Relaxed point defects in RbKSn2 (I41/acd)

Each is one defect in a periodic cell, named by the atoms that it adds and removes. Nearby atoms may have rearranged, and its site needn't be the most stable one. Unless it was free, the lattice is the bulk crystal's, which may come from another functional.

Rb in place of one Sn atom (K16Rb17Sn31, charge -2, atomic moments summing to 0.4 μB), relaxed in r2SCAN+rVV10:
64
Lattice="-11.5855 0 0 0 -11.5855 0 0 0 18.7238" pbc="T T T"
Rb -8.418 -1.51 0.214
Sn -6.671 -9.914 1.263
Sn -5.09 -7.368 1.305
Sn -10.843 -4.116 1.337
Sn -0.689 -1.524 1.325
K -1.49 -7.214 2.231
K -4.36 -1.464 2.286
K -7.16 -4.367 2.378
K -10.124 -10.026 2.761
Sn -4.577 -9.45 3.34
Sn -1.337 -3.576 3.347
Sn -7.104 -7.917 3.391
Sn -10.293 -2.124 3.457
Rb -1.65 -11.567 4.706
Rb -10.015 -5.792 4.671
Rb -4.158 -5.828 4.68
Rb -7.378 -0.013 4.699
Sn -1.262 -7.958 5.967
Sn -7.081 -3.651 5.984
Sn -4.522 -2.168 5.958
Sn -10.28 -9.451 6.146
K -4.386 -10.105 7.029
K -7.265 -7.261 7.027
K -1.433 -4.305 6.981
K -10.148 -1.463 7.033
Sn -0.787 -9.945 8.134
Sn -10.895 -7.382 8.139
Sn -5.039 -4.189 8.055
Sn -6.536 -1.629 8.068
Rb -2.918 -1.261 9.349
Rb -8.675 -10.321 9.42
Rb -2.92 -7.056 9.378
Rb -8.683 -4.53 9.368
Sn -0.727 -4.179 10.548
Sn -5.012 -9.953 10.641
Sn -6.57 -7.418 10.602
Sn -10.873 -1.581 10.564
K -4.358 -4.391 11.705
K -1.434 -10.081 11.773
K -10.166 -7.266 11.778
K -7.213 -1.485 11.76
Sn -1.302 -2.167 12.627
Sn -7.063 -9.434 12.697
Sn -10.314 -3.623 12.656
Sn -4.497 -7.957 12.755
Rb -10.015 -11.539 13.959
Rb -1.572 -5.871 13.973
Rb -4.115 -11.566 14.05
Rb -7.474 -5.858 14.067
Sn -4.562 -3.641 15.249
Sn -1.327 -9.424 15.31
Sn -10.285 -7.987 15.339
Sn -7.186 -2.117 15.383
K -7.031 -10.027 16.249
K -1.519 -1.73 16.219
K -4.248 -7.175 16.315
K -10.23 -4.389 16.322
Sn -0.791 -7.325 17.385
Sn -6.518 -4.223 17.365
Sn -5.049 -1.655 17.368
Rb -10.684 -10.543 17.96
Rb -3.053 -10.265 18.613
Rb -8.742 -6.972 18.687
Rb -2.9 -4.493 18.703

K in place of one Sn atom (K17Rb16Sn31, charge +1, atomic moments summing to 0.8 μB), relaxed in r2SCAN+rVV10:
64
Lattice="-11.5855 0 0 0 -11.5855 0 0 0 18.7238" pbc="T T T"
Rb -8.394 -1.468 0.222
Sn -6.732 -9.885 1.228
Sn -5.14 -7.386 1.236
Sn -0.658 -1.468 1.218
Sn -10.83 -4.089 1.268
K -1.518 -7.183 2.273
K -4.343 -1.436 2.32
K -7.186 -4.34 2.403
K -10.13 -10.01 2.829
Sn -4.628 -9.453 3.293
Sn -1.303 -3.49 3.285
Sn -7.123 -7.878 3.365
Sn -10.295 -2.103 3.39
Rb -1.656 -11.54 4.714
Rb -4.16 -5.807 4.665
Rb -9.999 -5.746 4.697
Rb -7.373 -0.007 4.72
Sn -1.219 -7.954 5.944
Sn -4.511 -2.165 5.931
Sn -7.078 -3.638 5.959
Sn -10.238 -9.44 6.163
K -4.376 -10.108 7.033
K -7.238 -7.253 7.036
K -1.433 -4.303 6.99
K -10.143 -1.462 7.036
Sn -5.034 -4.189 8.021
Sn -6.517 -1.626 8.044
Sn -0.77 -9.931 8.118
Sn -10.886 -7.362 8.126
Rb -2.891 -1.277 9.33
Rb -8.667 -10.327 9.41
Rb -2.91 -7.062 9.358
Rb -8.659 -4.523 9.35
Sn -0.718 -4.193 10.586
Sn -10.835 -1.63 10.604
Sn -5.012 -9.972 10.662
Sn -6.52 -7.419 10.655
K -4.356 -4.362 11.637
K -1.427 -10.114 11.712
K -10.135 -7.269 11.714
K -7.184 -1.503 11.695
Sn -7.06 -9.453 12.718
Sn -10.304 -3.657 12.697
Sn -1.285 -2.167 12.663
Sn -4.503 -7.97 12.773
Rb -9.963 -0.002 13.904
Rb -7.448 -5.839 14.035
Rb -1.622 -5.815 13.951
Rb -4.146 -0.031 13.982
Sn -4.612 -3.621 15.243
Sn -1.296 -9.478 15.371
Sn -10.311 -8.05 15.409
Sn -7.167 -2.117 15.385
K -6.978 -10.066 16.24
K -1.575 -1.686 16.214
K -4.324 -7.17 16.336
K -10.175 -4.334 16.323
Sn -0.776 -7.394 17.367
Sn -6.523 -4.204 17.396
Sn -5.043 -1.648 17.389
K -10.735 -10.456 17.987
Rb -3.122 -10.287 18.631
Rb -8.714 -6.913 18.684
Rb -2.91 -4.482 18.71

K in place of one Sn atom (K17Rb16Sn31, charge +3), relaxed in r2SCAN+rVV10:
64
Lattice="-11.5855 0 0 0 -11.5855 0 0 0 18.7238" pbc="T T T"
Rb -2.966 -4.47 0.036
Rb -8.347 -1.483 0.326
Sn -6.772 -9.858 1.212
Sn -0.64 -1.461 1.18
Sn -5.155 -7.372 1.252
Sn -10.844 -4.11 1.268
K -1.54 -7.181 2.324
K -7.178 -4.341 2.444
K -4.348 -1.448 2.351
K -10.125 -10.046 2.852
Sn -4.666 -9.462 3.286
Sn -1.331 -3.473 3.258
Sn -7.148 -7.871 3.362
Sn -10.311 -2.127 3.382
Rb -1.643 -11.552 4.719
Rb -4.16 -5.824 4.678
Rb -9.987 -5.74 4.709
Rb -7.355 -0.021 4.747
Sn -4.491 -2.177 5.943
Sn -1.165 -7.978 5.959
Sn -7.062 -3.635 5.99
Sn -10.177 -9.461 6.179
K -4.35 -10.123 7.049
K -7.204 -7.251 7.034
K -1.412 -4.312 6.971
K -10.095 -1.484 7.037
Sn -4.989 -4.222 8.01
Sn -0.715 -9.974 8.108
Sn -10.841 -7.385 8.134
Sn -6.469 -1.654 8.098
Rb -2.852 -1.301 9.301
Rb -8.594 -10.344 9.438
Rb -2.843 -7.09 9.371
Rb -8.601 -4.54 9.36
Sn -0.686 -4.182 10.592
Sn -10.761 -1.677 10.618
Sn -4.958 -10.015 10.769
Sn -6.362 -7.441 10.772
K -1.363 -10.16 11.618
K -10.099 -7.258 11.625
K -4.371 -4.312 11.566
K -7.183 -1.553 11.729
Sn -1.233 -2.139 12.676
Sn -7 -9.473 12.829
Sn -10.308 -3.703 12.769
Sn -4.401 -8.064 12.971
Rb -9.957 -11.567 13.873
Rb -1.826 -5.586 13.904
Rb -4.173 -0.204 13.932
Rb -7.473 -5.831 14.042
Sn -1.602 -9.356 15.193
Sn -10.638 -7.878 15.178
Sn -4.713 -3.625 15.225
Sn -7.233 -2.088 15.442
K -1.66 -1.76 16.226
K -6.758 -10.157 16.304
K -10.18 -4.213 16.384
K -4.519 -7.096 16.452
Sn -0.894 -7.449 17.267
Sn -6.579 -4.198 17.413
Sn -5.061 -1.675 17.407
K -10.725 -10.546 17.833
Rb -3.181 -10.317 18.67
Rb -8.749 -6.903 18.676

K in place of one Sn atom (K17Rb16Sn31, charge -1), relaxed in r2SCAN+rVV10:
64
Lattice="-11.5855 0 0 0 -11.5855 0 0 0 18.7238" pbc="T T T"
Rb -8.434 -1.438 0.164
Sn -6.663 -9.92 1.287
Sn -5.121 -7.406 1.288
Sn -10.816 -4.098 1.291
Sn -0.64 -1.486 1.253
K -1.483 -7.229 2.243
K -4.315 -1.436 2.3
K -7.195 -4.382 2.361
K -10.126 -10.004 2.751
Sn -1.271 -3.508 3.328
Sn -4.57 -9.444 3.365
Sn -7.1 -7.915 3.415
Sn -10.266 -2.106 3.417
Rb -1.639 -11.538 4.702
Rb -10.01 -5.786 4.681
Rb -4.142 -5.804 4.658
Rb -7.378 -0.001 4.719
Sn -4.517 -2.16 5.94
Sn -1.262 -7.946 5.965
Sn -7.079 -3.651 5.957
Sn -10.281 -9.441 6.137
K -4.379 -10.102 7.043
K -7.252 -7.258 7.036
K -1.43 -4.303 7.002
K -10.153 -1.46 7.035
Sn -5.04 -4.186 8.035
Sn -6.538 -1.632 8.044
Sn -0.791 -9.938 8.123
Sn -10.893 -7.381 8.142
Rb -2.915 -1.267 9.35
Rb -8.678 -10.316 9.416
Rb -2.922 -7.055 9.378
Rb -8.68 -4.535 9.366
Sn -5.013 -9.954 10.645
Sn -6.567 -7.416 10.613
Sn -0.727 -4.19 10.564
Sn -10.871 -1.6 10.576
K -4.362 -4.386 11.707
K -7.213 -1.481 11.735
K -1.444 -10.091 11.755
K -10.158 -7.28 11.805
Sn -1.304 -2.175 12.639
Sn -7.057 -9.438 12.703
Sn -10.312 -3.633 12.672
Sn -4.498 -7.958 12.755
Rb -10.013 -11.544 13.936
Rb -4.124 -11.574 14.049
Rb -1.555 -5.901 13.977
Rb -7.47 -5.879 14.073
Sn -1.336 -9.454 15.325
Sn -4.595 -3.653 15.276
Sn -10.259 -8.066 15.417
Sn -7.164 -2.126 15.393
K -1.537 -1.735 16.208
K -7.036 -10.022 16.253
K -4.262 -7.198 16.312
K -10.221 -4.436 16.309
Sn -0.797 -7.356 17.4
Sn -6.537 -4.23 17.404
Sn -5.042 -1.669 17.403
K -10.851 -10.436 17.931
Rb -3.075 -10.277 18.61
Rb -8.746 -6.987 18.695
Rb -2.893 -4.508 18.715

K in place of one Sn atom (K17Rb16Sn31, charge -3), relaxed in r2SCAN+rVV10:
64
Lattice="-11.5855 0 0 0 -11.5855 0 0 0 18.7238" pbc="T T T"
Rb -8.456 -1.502 0.162
Sn -6.632 -9.91 1.246
Sn -5.043 -7.334 1.336
Sn -10.852 -4.133 1.345
Sn -0.643 -1.516 1.297
K -1.448 -7.236 2.24
K -4.372 -1.466 2.279
K -7.168 -4.342 2.364
K -10.079 -10.09 2.698
Sn -1.369 -3.579 3.326
Sn -4.554 -9.421 3.365
Sn -7.098 -7.918 3.362
Sn -10.295 -2.14 3.452
Rb -1.641 -11.563 4.68
Rb -10.009 -5.796 4.665
Rb -4.169 -5.819 4.711
Rb -7.363 -0.013 4.688
Sn -1.267 -7.947 5.975
Sn -7.075 -3.636 5.988
Sn -4.5 -2.158 5.981
Sn -10.283 -9.445 6.108
K -4.371 -10.111 7.036
K -7.261 -7.251 7.01
K -1.424 -4.297 6.97
K -10.15 -1.462 7.021
Sn -0.766 -9.949 8.119
Sn -10.867 -7.374 8.116
Sn -5.046 -4.175 8.073
Sn -6.537 -1.606 8.068
Rb -2.911 -1.25 9.347
Rb -8.667 -10.299 9.4
Rb -2.904 -7.046 9.384
Rb -8.686 -4.528 9.352
Sn -6.565 -7.41 10.603
Sn -0.724 -4.165 10.55
Sn -10.867 -1.555 10.559
Sn -4.999 -9.938 10.658
K -4.359 -4.375 11.716
K -7.221 -1.458 11.727
K -1.415 -10.058 11.76
K -10.165 -7.255 11.762
Sn -10.301 -3.601 12.648
Sn -1.288 -2.146 12.623
Sn -7.071 -9.428 12.695
Sn -4.488 -7.946 12.774
Rb -4.113 -11.566 14.048
Rb -10.012 -11.54 13.981
Rb -1.564 -5.839 13.969
Rb -7.475 -5.861 14.064
Sn -1.365 -9.385 15.284
Sn -10.303 -7.994 15.343
Sn -4.498 -3.672 15.27
Sn -7.147 -2.14 15.339
K -1.505 -1.716 16.228
K -7.089 -10.079 16.27
K -4.264 -7.186 16.342
K -10.22 -4.364 16.329
Sn -6.506 -4.22 17.348
Sn -5.04 -1.658 17.347
Sn -0.799 -7.315 17.385
K -10.856 -10.447 17.85
Rb -3.064 -10.263 18.624
Rb -8.737 -7.001 18.678
Rb -2.895 -4.486 18.709

K in place of one Sn atom (K17Rb16Sn31, charge +2, atomic moments summing to 0.4 μB), relaxed in r2SCAN+rVV10:
64
Lattice="-11.5855 0 0 0 -11.5855 0 0 0 18.7238" pbc="T T T"
Rb -2.934 -4.468 0.01
Rb -8.376 -1.482 0.238
Sn -6.766 -9.868 1.209
Sn -5.152 -7.377 1.233
Sn -0.658 -1.457 1.199
Sn -10.837 -4.089 1.257
K -1.532 -7.178 2.304
K -4.35 -1.444 2.334
K -7.181 -4.331 2.418
K -10.119 -10.019 2.865
Sn -4.66 -9.458 3.279
Sn -1.314 -3.475 3.268
Sn -7.139 -7.865 3.355
Sn -10.299 -2.106 3.374
Rb -1.658 -11.538 4.715
Rb -4.166 -5.807 4.669
Rb -9.999 -5.737 4.699
Rb -7.371 -0.012 4.725
Sn -1.2 -7.958 5.946
Sn -4.507 -2.168 5.933
Sn -7.077 -3.634 5.963
Sn -10.217 -9.442 6.176
K -4.373 -10.113 7.033
K -7.229 -7.249 7.03
K -1.433 -4.302 6.984
K -10.14 -1.463 7.031
Sn -5.033 -4.193 8.021
Sn -6.51 -1.624 8.047
Sn -0.758 -9.938 8.114
Sn -10.877 -7.362 8.129
Rb -8.648 -4.525 9.344
Rb -2.883 -1.286 9.317
Rb -8.655 -10.332 9.423
Rb -2.895 -7.066 9.355
Sn -0.722 -4.194 10.593
Sn -10.807 -1.662 10.605
Sn -4.992 -9.988 10.69
Sn -6.449 -7.426 10.694
K -4.353 -4.336 11.611
K -1.401 -10.137 11.66
K -10.129 -7.26 11.666
K -7.17 -1.522 11.682
Sn -10.306 -3.683 12.716
Sn -1.265 -2.151 12.668
Sn -7.032 -9.457 12.755
Sn -4.454 -8.008 12.837
Rb -1.68 -5.703 13.948
Rb -9.93 -0.032 13.871
Rb -7.441 -5.825 14.025
Rb -4.15 -0.092 13.963
Sn -4.623 -3.624 15.242
Sn -1.326 -9.431 15.341
Sn -10.405 -8.083 15.304
Sn -7.167 -2.113 15.382
K -1.592 -1.724 16.219
K -6.924 -10.105 16.255
K -10.157 -4.302 16.336
K -4.394 -7.143 16.379
Sn -0.831 -7.383 17.347
Sn -6.531 -4.198 17.396
Sn -5.045 -1.65 17.39
K -10.711 -10.425 18.03
Rb -3.165 -10.296 18.649
Rb -8.717 -6.892 18.671

K in place of one Sn atom (K17Rb16Sn31, charge -2, atomic moments summing to 0.4 μB), relaxed in r2SCAN+rVV10:
64
Lattice="-11.5855 0 0 0 -11.5855 0 0 0 18.7238" pbc="T T T"
Rb -8.441 -1.476 0.162
Sn -6.643 -9.904 1.271
Sn -5.08 -7.371 1.317
Sn -10.84 -4.117 1.331
Sn -0.657 -1.51 1.291
K -1.458 -7.237 2.237
K -4.342 -1.449 2.283
K -7.183 -4.357 2.353
K -10.103 -10.03 2.726
Sn -4.555 -9.434 3.368
Sn -7.094 -7.916 3.402
Sn -1.317 -3.553 3.351
Sn -10.293 -2.122 3.447
Rb -1.639 -11.547 4.691
Rb -10.011 -5.793 4.671
Rb -4.15 -5.814 4.682
Rb -7.376 -0.005 4.698
Sn -1.265 -7.947 5.976
Sn -7.078 -3.649 5.973
Sn -4.519 -2.161 5.954
Sn -10.284 -9.443 6.129
K -4.378 -10.102 7.035
K -7.257 -7.261 7.03
K -1.429 -4.305 6.987
K -10.151 -1.458 7.031
Sn -0.781 -9.946 8.128
Sn -10.886 -7.386 8.144
Sn -5.04 -4.182 8.051
Sn -6.54 -1.624 8.057
Rb -8.679 -10.317 9.419
Rb -2.918 -7.056 9.383
Rb -8.683 -4.535 9.369
Rb -2.912 -1.262 9.352
Sn -0.726 -4.181 10.549
Sn -5.012 -9.956 10.646
Sn -6.572 -7.422 10.609
Sn -10.869 -1.585 10.564
K -4.362 -4.387 11.719
K -7.22 -1.481 11.749
K -1.43 -10.09 11.769
K -10.167 -7.272 11.795
Sn -1.3 -2.169 12.628
Sn -7.059 -9.438 12.707
Sn -10.313 -3.627 12.658
Sn -4.494 -7.959 12.758
Rb -10.014 -11.562 13.998
Rb -1.572 -5.867 13.981
Rb -4.123 -11.576 14.058
Rb -7.472 -5.871 14.075
Sn -1.355 -9.41 15.293
Sn -4.529 -3.675 15.279
Sn -10.294 -8.016 15.365
Sn -7.148 -2.148 15.363
K -1.499 -1.717 16.225
K -7.097 -10.072 16.27
K -4.264 -7.194 16.322
K -10.222 -4.382 16.33
Sn -0.806 -7.335 17.388
Sn -6.519 -4.235 17.375
Sn -5.042 -1.672 17.378
K -10.857 -10.446 17.881
Rb -3.061 -10.272 18.616
Rb -8.752 -6.996 18.691
Rb -2.889 -4.498 18.706

Sn in place of one Rb atom (K16Rb15Sn33, charge +1), relaxed in r2SCAN+rVV10:
64
Lattice="-11.5855 0 0 0 -11.5855 0 0 0 18.7238" pbc="T T T"
Rb -2.825 -10.396 0.008
Rb -8.735 -1.357 0.029
Rb -8.727 -7.154 0.088
Sn -10.882 -4.275 1.304
Sn -0.751 -1.698 1.278
Sn -5.064 -7.629 1.447
Sn -6.569 -10.171 1.484
K -4.341 -1.615 2.175
K -7.29 -4.308 2.331
K -1.331 -7.381 2.372
K -9.99 -10.407 2.585
Sn -1.384 -3.734 3.327
Sn -10.387 -2.278 3.42
Sn -4.453 -9.593 3.539
Sn -7.086 -8.159 3.572
Sn -6.729 -11.481 4.532
Rb -10.018 -5.784 4.703
Rb -4.223 -5.773 4.683
Rb -1.576 -0.043 4.702
Sn -4.606 -1.993 5.725
Sn -10.4 -9.291 5.938
Sn -7.145 -3.522 5.85
Sn -1.414 -7.858 6.033
K -10.01 -1.188 6.768
K -1.391 -4.211 6.994
K -7.301 -7.229 7.081
K -4.383 -10.01 7.159
Sn -6.637 -1.408 7.809
Sn -5.072 -3.922 7.953
Sn -0.77 -9.902 8.068
Sn -10.925 -7.32 8.078
Rb -8.745 -10.224 9.349
Rb -8.741 -4.429 9.258
Rb -2.865 -1.205 9.316
Rb -2.928 -6.975 9.387
Sn -0.755 -4.145 10.622
Sn -10.843 -1.596 10.578
Sn -5.05 -9.956 10.692
Sn -6.533 -7.378 10.662
K -7.225 -1.418 11.642
K -1.416 -10.082 11.706
K -10.156 -7.204 11.7
K -4.346 -4.294 11.727
Sn -10.298 -3.615 12.694
Sn -1.261 -2.103 12.7
Sn -7.078 -9.391 12.766
Sn -4.507 -7.933 12.759
Rb -1.586 -5.792 14.027
Rb -9.959 -0.005 14.026
Rb -7.431 -5.788 14.052
Rb -4.16 -0.005 14.05
Sn -7.084 -2.199 15.344
Sn -1.251 -9.48 15.355
Sn -10.3 -7.971 15.361
Sn -4.504 -3.665 15.357
K -7.234 -10.179 16.414
K -4.349 -7.289 16.358
K -10.157 -4.376 16.381
K -1.413 -1.509 16.355
Sn -0.762 -7.437 17.427
Sn -5.056 -1.631 17.412
Sn -10.826 -9.988 17.48
Sn -6.522 -4.203 17.457
Rb -2.898 -4.613 18.704

Sn in place of one Rb atom (K16Rb15Sn33, charge -1), relaxed in r2SCAN+rVV10:
64
Lattice="-11.5855 0 0 0 -11.5855 0 0 0 18.7238" pbc="T T T"
Rb -8.718 -7.072 0.037
Rb -8.723 -1.301 0.114
Sn -5.069 -7.524 1.079
Sn -10.907 -4.227 1.261
Sn -0.823 -1.668 1.285
Sn -6.627 -10.111 1.419
K -1.425 -7.345 2.347
K -4.471 -1.525 2.416
K -10.065 -10.322 2.505
K -7.289 -4.189 2.464
Sn -1.425 -3.753 3.282
Sn -7.024 -7.88 3.371
Sn -10.441 -2.253 3.392
Sn -4.464 -9.317 3.465
Sn -6.921 -10.976 4.264
Rb -4.167 -5.776 4.646
Rb -10.032 -5.76 4.718
Rb -1.652 -0.088 4.76
Sn -10.398 -9.318 5.913
Sn -1.411 -7.896 6.028
Sn -4.564 -2.177 6.008
Sn -7.034 -3.739 6.07
K -9.433 -1.089 6.454
K -4.577 -10.223 7.005
K -7.243 -7.39 6.963
K -1.324 -4.193 7.001
Sn -0.771 -9.978 8.028
Sn -10.916 -7.392 8.091
Sn -4.958 -4.352 8.055
Sn -6.43 -1.797 8.224
Rb -8.717 -10.344 9.326
Rb -8.749 -4.525 9.312
Rb -2.864 -1.28 9.323
Rb -2.911 -7.106 9.366
Sn -10.849 -1.637 10.608
Sn -5.08 -9.986 10.682
Sn -6.574 -7.418 10.661
Sn -0.759 -4.18 10.68
K -1.431 -10.11 11.667
K -10.158 -7.242 11.705
K -4.374 -4.301 11.67
K -7.259 -1.47 11.76
Sn -4.521 -7.931 12.721
Sn -1.277 -2.114 12.732
Sn -7.076 -9.419 12.8
Sn -10.307 -3.623 12.751
Rb -9.951 -11.58 14.047
Rb -1.621 -5.776 14.031
Rb -4.176 -11.572 14.067
Rb -7.413 -5.776 14.068
Sn -1.239 -9.45 15.315
Sn -10.281 -7.947 15.354
Sn -4.548 -3.616 15.374
Sn -7.111 -2.123 15.416
K -4.324 -7.248 16.269
K -10.154 -4.328 16.391
K -1.425 -1.495 16.376
K -7.188 -10.066 16.519
Sn -0.766 -7.414 17.401
Sn -10.835 -9.964 17.456
Sn -6.534 -4.156 17.499
Sn -5.065 -1.586 17.468
Rb -2.874 -10.356 18.707
Rb -2.943 -4.572 18.694

Sn in place of one Rb atom (K16Rb15Sn33, charge -3), relaxed in r2SCAN+rVV10:
64
Lattice="-11.5855 0 0 0 -11.5855 0 0 0 18.7238" pbc="T T T"
Rb -8.668 -7.072 0.079
Rb -8.674 -1.29 0.15
Sn -5.088 -7.206 1.138
Sn -6.527 -10.061 1.342
Sn -10.902 -4.239 1.263
Sn -0.809 -1.663 1.275
K -1.459 -7.37 2.335
K -4.499 -1.463 2.376
K -7.214 -4.27 2.502
K -9.868 -10.331 2.614
Sn -4.359 -9.406 3.254
Sn -1.442 -3.75 3.27
Sn -7.029 -8.022 3.417
Sn -10.439 -2.263 3.383
Sn -6.735 -11.05 4.275
Rb -10.037 -5.774 4.71
Rb -4.204 -5.814 4.658
Rb -1.697 -0.075 4.718
Sn -10.478 -9.294 5.923
Sn -4.6 -2.185 6.016
Sn -1.495 -7.872 6.092
Sn -7.018 -3.801 6.127
K -9.237 -0.984 6.279
K -4.576 -10.204 6.921
K -7.29 -7.447 6.96
K -1.363 -4.171 6.982
Sn -0.823 -9.973 8.044
Sn -10.961 -7.39 8.123
Sn -4.941 -4.375 8.126
Sn -6.445 -1.822 8.251
Rb -8.752 -10.365 9.291
Rb -8.762 -4.534 9.316
Rb -2.891 -1.285 9.319
Rb -2.942 -7.099 9.406
Sn -10.863 -1.642 10.641
Sn -5.103 -9.985 10.668
Sn -6.603 -7.423 10.672
Sn -0.791 -4.183 10.696
K -1.447 -10.116 11.667
K -10.167 -7.258 11.713
K -4.401 -4.314 11.691
K -7.277 -1.479 11.748
Sn -4.567 -7.946 12.739
Sn -7.112 -9.46 12.786
Sn -10.324 -3.641 12.765
Sn -1.292 -2.126 12.764
Rb -4.195 -11.579 14.049
Rb -1.637 -5.787 14.046
Rb -7.409 -5.789 14.099
Rb -9.961 -0.009 14.063
Sn -1.242 -9.423 15.297
Sn -10.243 -7.963 15.339
Sn -4.557 -3.635 15.358
Sn -7.109 -2.124 15.36
K -4.334 -7.245 16.353
K -10.113 -4.328 16.421
K -1.453 -1.457 16.4
K -7.2 -10.085 16.497
Sn -0.74 -7.383 17.374
Sn -5.065 -1.559 17.409
Sn -10.845 -9.95 17.455
Sn -6.525 -4.15 17.507
Rb -2.931 -10.245 18.683
Rb -2.928 -4.545 18.689

Sn in place of one Rb atom (K16Rb15Sn33, charge -2, atomic moments summing to 0.4 μB), relaxed in r2SCAN+rVV10:
64
Lattice="-11.5855 0 0 0 -11.5855 0 0 0 18.7238" pbc="T T T"
Rb -8.684 -7.073 0.066
Rb -8.677 -1.283 0.15
Sn -5.08 -7.297 1.123
Sn -6.524 -10.063 1.342
Sn -10.899 -4.234 1.264
Sn -0.801 -1.658 1.278
K -1.431 -7.345 2.346
K -4.478 -1.48 2.388
K -7.218 -4.221 2.498
K -9.927 -10.316 2.57
Sn -4.385 -9.358 3.323
Sn -1.428 -3.742 3.278
Sn -7.007 -7.971 3.404
Sn -10.43 -2.26 3.383
Sn -6.809 -11.033 4.217
Rb -10.029 -5.771 4.715
Rb -4.181 -5.797 4.659
Rb -1.66 -0.085 4.739
Sn -10.462 -9.305 5.924
Sn -4.575 -2.215 6.021
Sn -1.466 -7.872 6.073
Sn -7.022 -3.796 6.114
K -9.259 -1.003 6.301
K -4.587 -10.225 6.929
K -7.279 -7.435 6.972
K -1.331 -4.178 6.996
Sn -0.819 -9.969 8.045
Sn -10.948 -7.391 8.116
Sn -4.946 -4.379 8.105
Sn -6.433 -1.824 8.245
Rb -8.759 -10.374 9.308
Rb -8.771 -4.527 9.313
Rb -2.879 -1.288 9.319
Rb -2.936 -7.111 9.402
Sn -10.87 -1.647 10.64
Sn -5.106 -9.992 10.665
Sn -6.607 -7.429 10.667
Sn -0.785 -4.186 10.701
K -1.454 -10.125 11.674
K -10.17 -7.256 11.711
K -4.399 -4.317 11.687
K -7.277 -1.481 11.754
Sn -4.566 -7.952 12.735
Sn -7.112 -9.454 12.782
Sn -10.324 -3.638 12.771
Sn -1.295 -2.131 12.767
Rb -1.642 -5.791 14.04
Rb -4.19 -11.577 14.052
Rb -7.423 -5.789 14.089
Rb -9.966 -0.006 14.06
Sn -1.242 -9.435 15.31
Sn -10.267 -7.951 15.351
Sn -4.558 -3.627 15.357
Sn -7.114 -2.121 15.381
K -4.344 -7.241 16.305
K -10.145 -4.319 16.414
K -1.444 -1.467 16.396
K -7.203 -10.077 16.49
Sn -0.753 -7.392 17.388
Sn -5.06 -1.564 17.422
Sn -10.844 -9.952 17.463
Sn -6.533 -4.138 17.498
Rb -2.909 -10.283 18.7
Rb -2.932 -4.54 18.684

Sn in place of one K atom (K15Rb16Sn33, charge +1), relaxed in r2SCAN+rVV10:
64
Lattice="-11.5855 0 0 0 -11.5855 0 0 0 18.7238" pbc="T T T"
Rb -2.712 -4.493 0.011
Rb -2.885 -10.366 0.111
Rb -8.488 -1.252 0.153
Sn -6.569 -9.734 1.224
Sn -5.047 -7.231 1.182
Sn -0.431 -1.756 1.248
Sn -10.514 -4.34 1.471
K -10.149 -10.069 2.286
Sn -7.322 -4.427 2.341
K -4.713 -1.804 2.339
K -1.375 -7.254 2.387
Sn -7.236 -7.618 3.205
Sn -4.652 -9.123 3.429
Sn -1.041 -3.671 3.454
Sn -10.121 -2.153 3.493
Rb -4.147 -5.59 4.518
Rb -1.676 -11.578 4.566
Rb -7.391 -11.401 4.668
Rb -9.957 -5.826 4.877
Sn -7.075 -3.561 5.728
Sn -10.362 -9.465 5.947
Sn -4.504 -2.08 5.948
Sn -1.328 -7.948 5.99
K -4.333 -10.103 7.046
K -7.161 -7.268 6.969
K -10.219 -1.458 7.044
K -1.458 -4.366 7.05
Sn -5.104 -4.186 7.916
Sn -6.597 -1.6 7.948
Sn -0.777 -10.019 8.042
Sn -10.871 -7.476 8.085
Rb -8.698 -4.534 9.296
Rb -2.938 -1.316 9.349
Rb -8.708 -10.319 9.366
Rb -2.928 -7.084 9.36
Sn -0.75 -4.199 10.642
Sn -10.872 -1.635 10.643
Sn -5.069 -9.997 10.667
Sn -6.56 -7.425 10.667
K -1.439 -10.131 11.7
K -10.162 -7.266 11.701
K -4.38 -4.381 11.689
K -7.275 -1.487 11.71
Sn -10.319 -3.664 12.734
Sn -1.305 -2.174 12.733
Sn -7.094 -9.441 12.758
Sn -4.529 -7.977 12.757
Rb -1.626 -5.814 14.036
Rb -9.975 -0.03 14.04
Rb -7.427 -5.802 14.103
Rb -4.204 -0.042 14.052
Sn -10.369 -7.971 15.317
Sn -1.326 -9.464 15.358
Sn -4.493 -3.698 15.449
Sn -7.08 -2.207 15.482
K -7.255 -10.145 16.35
K -4.351 -7.32 16.354
K -10.162 -4.267 16.43
K -1.413 -1.438 16.355
Sn -10.841 -10.014 17.41
Sn -4.975 -1.606 17.449
Sn -0.774 -7.464 17.453
Sn -6.455 -4.177 17.671
Rb -8.721 -7.063 18.524
